Relaxed structures from a DFT study of the aqueous cleavage of the Mo-O bond of MoO2(OH)-OMoO2OH (a cluster model of MoO3) by water; 3 further explicit waters, hydrolysis

They can include metastable forms and fragments. Learned potentials proposed many of the starting structures.

The reactants' complex (10 H, 2 Mo and 11 O atoms, singlet), relaxed in B3LYP-D4 in a continuum of water:
23
pbc="F F F"
O 1.177 -0.823 -2.237
Mo -0.142 0.245 -2.691
O -0.246 0.341 -4.409
O 0.163 1.829 -2.037
O -1.768 -0.425 -1.995
Mo -2.561 -0.838 -0.327
O -1.709 -2.164 0.411
O -4.212 -1.272 -0.562
O -2.463 0.561 0.73
O -0.318 0.94 2.047
O 0.52 -1.524 1.766
O 1.376 1.932 0.351
O 2.214 -0.529 0.067
H -0.278 -1.893 1.299
H -1.211 0.849 1.536
H 0.036 -0.006 2.101
H 0.325 1.43 1.43
H 0.765 -2.15 2.467
H 1.614 -1.012 0.731
H 1.907 2.728 0.511
H 0.937 2.033 -0.537
H 2.045 0.456 0.223
H 1.829 -0.709 -0.875

The products' complex (10 H, 2 Mo and 11 O atoms, singlet), relaxed in B3LYP-D4 in a continuum of water:
23
pbc="F F F"
O 3.013 2.617 -1.505
Mo 1.82 1.632 -0.744
O 2.606 0.317 0.086
O 0.592 0.933 -2.03
O 0.916 2.61 0.395
Mo 0.13 -2.448 -0.634
O 0.765 -1.884 -2.119
O 0.15 -4.151 -0.605
O -1.627 -1.896 -0.44
O -0.504 -0.563 2.665
O -1.924 0.673 -0.975
O -1.204 1.518 1.382
O 1.178 -1.789 0.765
H 0.698 -0.022 -2.248
H -1.845 -0.944 -0.69
H -0.919 0.677 1.921
H -0.009 -0.351 3.473
H -1.093 0.874 -1.475
H -2.662 1.051 -1.479
H -1.609 1.199 0.51
H -0.348 1.99 1.093
H 1.753 -0.985 0.561
H 0.123 -1.059 2.093
